Relaxed structures from a DFT study of C on Si's site next to interstitial Cl in Si (Fd-3m)

They can include metastable forms, forms that only their symmetry keeps from distorting, and reference structures, such as a clean host or a free molecule. Many lattices were held, and may come from another functional. Learned potentials proposed many of the starting structures, and made any amorphous part.

A supercell with the defect (1 C, 1 Cl and 215 Si atoms, charge +1), relaxed in r2SCAN:
217
Lattice="16.3327 0 0 0 0 16.3327 0 -16.3327 0" pbc="T T T"
Si 0.682 -15.653 0.681
Si 6.092 -15.653 0.719
Si 11.567 -15.652 0.69
Si 3.392 -12.934 0.692
Si 8.851 -12.932 0.713
Si 14.291 -12.931 0.689
Si 0.674 -10.213 0.68
Si 6.122 -10.21 0.685
Si 11.569 -10.203 0.707
Si 3.4 -7.489 0.675
Si 8.846 -7.484 0.687
Si 14.298 -7.508 0.686
Si 0.683 -4.765 0.674
Si 6.126 -4.765 0.678
Si 11.569 -4.764 0.685
Si 3.409 -2.047 0.667
Si 8.844 -2.042 0.683
Si 14.294 -2.047 0.679
Si 15.655 -14.295 2.045
Si 2.035 -11.567 2.042
Si 4.763 -8.846 2.041
Si 12.927 -6.16 2.022
Si 2.041 -6.129 2.037
Si 7.486 -6.123 2.044
Si 4.768 -3.403 2.038
Si 10.204 -3.402 2.042
Si 15.66 -3.397 2.044
Si 2.055 -0.684 2.027
Si 7.49 -0.676 2.049
Si 12.932 -0.688 2.037
Si 4.737 -14.29 2.075
Si 10.237 -14.289 2.078
Si 7.485 -11.567 2.057
Si 12.936 -11.575 2.06
Si 15.648 -8.884 2.068
Si 10.204 -8.844 2.057
Si 3.38 -15.666 3.426
Si 8.858 -15.653 3.416
Si 14.298 -15.67 3.397
Si 0.678 -12.929 3.405
Si 6.127 -12.935 3.414
Si 3.403 -10.212 3.398
Si 8.855 -10.216 3.42
Si 0.686 -7.504 3.396
Si 6.128 -7.489 3.404
Si 11.574 -7.502 3.421
Si 3.408 -4.77 3.397
Si 8.849 -4.766 3.406
Si 14.307 -4.819 3.352
Si 0.707 -2.024 3.406
Si 6.13 -2.044 3.404
Si 11.571 -2.046 3.397
Si 11.622 -12.939 3.458
Si 14.295 -10.263 3.459
Si 12.924 -3.489 4.675
Si 2.03 -14.276 4.773
Si 7.497 -14.291 4.777
Si 13.017 -14.312 4.827
Si 4.766 -11.566 4.76
Si 10.226 -11.582 4.781
Si 15.658 -11.647 4.846
Si 2.045 -8.857 4.759
Si 12.932 -8.876 4.786
Si 7.489 -8.849 4.77
Si 4.768 -6.128 4.764
Si 10.209 -6.128 4.769
Si 15.659 -6.148 4.753
Si 2.05 -3.408 4.756
Si 7.494 -3.401 4.767
Si 4.77 -0.68 4.763
Si 10.226 -0.676 4.775
Si 15.685 -0.643 4.773
Si 14.367 -2.197 5.954
Si 6.129 -15.653 6.128
Si 11.615 -15.663 6.133
Si 3.408 -12.93 6.118
Si 8.865 -12.938 6.144
Si 0.684 -10.219 6.122
Si 6.123 -10.213 6.124
Si 3.409 -7.504 6.117
Si 8.862 -7.5 6.129
Si 14.295 -7.499 6.125
Si 0.705 -4.798 6.108
Si 6.124 -4.758 6.124
Si 11.576 -4.768 6.122
Si 3.383 -2.018 6.11
Si 8.86 -2.036 6.129
Si 0.596 -15.491 6.207
Si 11.618 -10.28 6.158
Si 14.504 -13.163 6.318
Si 13.095 -0.814 7.26
C 15.777 -14.341 7.379
Si 4.764 -14.293 7.483
Si 10.231 -14.281 7.527
Si 13.004 -11.671 7.543
Si 1.979 -11.642 7.47
Si 7.481 -11.569 7.488
Si 4.74 -8.878 7.486
Si 10.231 -8.873 7.491
Si 15.655 -8.859 7.484
Si 2.056 -6.148 7.479
Si 7.493 -6.121 7.486
Si 12.935 -6.132 7.481
Si 4.753 -3.385 7.48
Si 10.252 -3.365 7.485
Si 15.682 -3.443 7.459
Si 7.494 -0.677 7.488
Si 2.013 -0.633 7.466
Si 14.919 -15.834 8.243
Si 0.517 -13.159 8.622
Si 3.409 -15.665 8.841
Si 6.118 -12.928 8.847
Si 3.356 -10.257 8.839
Si 8.753 -10.119 8.841
Si 0.68 -7.495 8.843
Si 6.084 -7.467 8.839
Si 11.568 -7.486 8.847
Si 3.41 -4.772 8.834
Si 14.302 -4.771 8.834
Si 8.87 -4.743 8.841
Si 0.742 -2.093 8.812
Si 6.13 -2.04 8.844
Si 11.672 -1.985 8.814
Si 8.844 -15.638 8.855
Si 11.38 -12.719 8.925
Si 14.284 -10.209 8.851
Cl 13.11 -15.021 9.026
Si 1.992 -14.3 10.125
Si 15.642 -11.659 10.098
Si 15.762 -0.675 10.129
Si 7.476 -14.281 10.215
Si 4.751 -11.568 10.203
Si 2.031 -8.866 10.199
Si 7.426 -8.789 10.222
Si 12.925 -8.843 10.211
Si 4.751 -6.114 10.208
Si 10.21 -6.117 10.206
Si 15.654 -6.129 10.202
Si 2.069 -3.43 10.203
Si 7.499 -3.393 10.204
Si 12.944 -3.4 10.187
Si 4.769 -0.684 10.206
Si 10.246 -0.643 10.191
Si 10.046 -11.408 10.268
Si 12.483 -13.814 10.703
Si 3.36 -12.933 11.521
Si 0.667 -10.274 11.51
Si 14.279 -1.974 11.494
Si 0.7 -15.639 11.553
Si 6.118 -15.65 11.57
Si 8.791 -12.901 11.601
Si 6.092 -10.191 11.574
Si 11.542 -10.161 11.593
Si 3.383 -7.487 11.561
Si 8.834 -7.463 11.573
Si 14.29 -7.487 11.566
Si 0.67 -4.755 11.56
Si 6.125 -4.756 11.565
Si 11.577 -4.754 11.562
Si 3.404 -2.043 11.564
Si 8.874 -2.024 11.553
Si 11.425 -15.618 11.736
Si 14.328 -12.833 11.664
Si 4.733 -14.288 12.906
Si 15.65 -14.309 12.938
Si 2.031 -11.579 12.914
Si 15.647 -8.883 12.893
Si 4.74 -8.835 12.937
Si 2.026 -6.122 12.922
Si 7.478 -6.11 12.936
Si 12.932 -6.119 12.927
Si 4.761 -3.402 12.928
Si 10.213 -3.396 12.925
Si 15.641 -3.356 12.889
Si 2.044 -0.679 12.925
Si 7.487 -0.676 12.924
Si 12.93 -0.649 12.93
Si 10.084 -14.247 13.049
Si 7.44 -11.545 12.956
Si 12.897 -11.509 12.987
Si 10.189 -8.812 12.955
Si 3.4 -15.651 14.289
Si 14.286 -15.648 14.309
Si 0.68 -12.934 14.29
Si 6.085 -12.927 14.3
Si 11.547 -12.914 14.329
Si 3.383 -10.21 14.288
Si 8.834 -10.198 14.305
Si 14.287 -10.178 14.321
Si 0.67 -7.504 14.267
Si 6.118 -7.482 14.292
Si 11.565 -7.464 14.306
Si 3.398 -4.768 14.284
Si 8.845 -4.754 14.291
Si 14.292 -4.743 14.27
Si 0.677 -2.036 14.281
Si 6.126 -2.041 14.285
Si 11.57 -2.035 14.288
Si 8.769 -15.654 14.364
Si 2.029 -8.847 15.649
Si 15.649 -6.129 15.637
Si 2.039 -3.404 15.64
Si 12.93 -3.402 15.65
Si 4.767 -0.677 15.648
Si 2.041 -14.292 15.653
Si 7.434 -14.277 15.705
Si 12.924 -14.285 15.665
Si 4.741 -11.563 15.662
Si 10.194 -11.551 15.684
Si 15.647 -11.573 15.652
Si 7.477 -8.839 15.662
Si 12.919 -8.835 15.669
Si 4.759 -6.122 15.651
Si 10.201 -6.111 15.66
Si 7.484 -3.397 15.651
Si 10.203 -0.675 15.658
Si 15.655 -0.682 15.654
